Relaxed structures: AlSb/In0.1875Ga0.8125Sb on AlSb(001)

Each layer is strained to the substrate's lattice, and an alloy is one quasirandom cell.

Bulk In0.1875Ga0.8125Sb, strained in its (001) plane (In0.1875Ga0.8125Sb), relaxed in r2SCAN+rVV10:
{"group": "P2", "cell": {"a": 8.719, "b": 12.425, "c": 8.719, "beta": 90.0}, "sites": [["Ga", "1a", 0, 0.9386, 0], ["Ga", "1c", 0.5, 0.4369, 0], ["Ga", "1c", 0.5, 0.9373, 0], ["Ga", "1d", 0.5, 0.4366, 0.5], ["Ga", "1d", 0.5, 0.9368, 0.5], ["Ga", "2e", 0.2558, 0.1853, 0.7516], ["Ga", "2e", 0.2558, 0.1854, 0.2484], ["Ga", "2e", 0.2563, 0.6896, 0.2479], ["Ga", "2e", 0.2564, 0.6896, 0.7523], ["In", "1a", 0, 0.4378, 0], ["In", "1b", 0, 0.4378, 0.5], ["In", "1b", 0, 0.9374, 0.5], ["Sb", "2e", 0, 0.0688, 0.7595], ["Sb", "2e", 0, 0.5761, 0.7501], ["Sb", "2e", 0.2517, 0.8149, 0.0001], ["Sb", "2e", 0.2596, 0.3062, 0.5], ["Sb", "2e", 0.2612, 0.3079, 0], ["Sb", "2e", 0.2615, 0.8081, 0.5001], ["Sb", "2e", 0.5, 0.5602, 0.2484], ["Sb", "2e", 0.5, 0.0584, 0.7499]]}

A superlattice of the two layers (24 Al, 20 Ga, 4 In and 48 Sb atoms), relaxed in r2SCAN:
96
Lattice="8.7186 0 0 0 8.7186 0 0 0 37.1331" pbc="T T T"
Al 0 0 0.729
Al 4.359 0 0.733
Al 0 4.359 0.736
Al 4.359 4.359 0.774
Sb 2.178 0 2.278
Sb 6.541 0 2.278
Sb 2.17 4.359 2.294
Sb 6.549 4.359 2.294
Al 2.176 2.176 3.829
Al 6.543 2.176 3.829
Al 2.176 6.542 3.829
Al 6.543 6.542 3.829
Sb 0 2.177 5.375
Sb 4.359 2.179 5.369
Sb 0 6.541 5.375
Sb 4.359 6.54 5.369
Al 0 0 6.917
Al 4.359 0 6.913
Al 0 4.359 6.916
Al 4.359 4.359 6.913
Sb 2.179 0 8.455
Sb 6.539 0 8.455
Sb 2.18 4.359 8.459
Sb 6.538 4.359 8.459
Al 2.178 2.177 9.999
Al 6.54 2.177 9.999
Al 2.178 6.542 9.999
Al 6.54 6.542 9.999
Sb 0 2.177 11.545
Sb 4.359 2.17 11.537
Sb 0 6.542 11.545
Sb 4.359 6.549 11.537
Al 0 0 13.094
Al 4.359 0 13.097
Al 0 4.359 13.083
Al 4.359 4.359 13.056
Sb 2.177 0 14.644
Sb 6.542 0 14.644
Sb 2.196 4.359 14.605
Sb 6.522 4.359 14.605
Al 2.192 2.198 16.168
Al 6.526 2.198 16.168
Al 2.192 6.521 16.168
Al 6.526 6.521 16.168
Sb 4.359 2.181 17.726
Sb 0 2.271 17.674
Sb 0 6.448 17.674
Sb 4.359 6.538 17.726
In 0 0 19.302
Ga 4.359 0 19.25
Ga 0 4.359 19.297
Ga 4.359 4.359 19.251
Sb 2.208 4.36 20.803
Sb 6.51 4.359 20.803
Sb 2.295 0 20.88
Sb 6.424 0 20.88
Ga 2.24 2.198 22.358
Ga 6.478 2.197 22.358
Ga 2.24 6.521 22.358
Ga 6.478 6.521 22.358
Sb 0 2.18 23.768
Sb 0 6.539 23.768
Sb 4.359 2.193 23.974
Sb 4.359 6.525 23.974
In 0 0 25.494
Ga 4.359 0 25.509
In 0 4.359 25.494
Ga 4.359 4.359 25.505
Sb 2.266 0 27.133
Sb 6.452 0 27.133
Sb 2.28 4.359 27.112
Sb 6.438 4.359 27.112
Ga 2.233 2.193 28.639
Ga 6.485 2.193 28.639
Ga 2.233 6.525 28.639
Ga 6.485 6.525 28.639
Sb 0 2.262 30.078
Sb 0 6.456 30.078
Sb 4.359 2.179 30.232
Sb 4.359 6.54 30.232
In 0 0 31.707
Ga 0 4.359 31.694
Ga 4.359 4.359 31.749
Ga 4.359 0 31.755
Sb 2.255 0 33.34
Sb 6.463 0 33.34
Sb 2.169 4.36 33.253
Sb 6.549 4.359 33.253
Ga 2.191 2.201 34.813
Ga 6.528 2.201 34.813
Ga 2.191 6.518 34.813
Ga 6.528 6.518 34.813
Sb 0 2.183 36.326
Sb 0 6.536 36.326
Sb 4.359 2.203 36.352
Sb 4.359 6.516 36.352
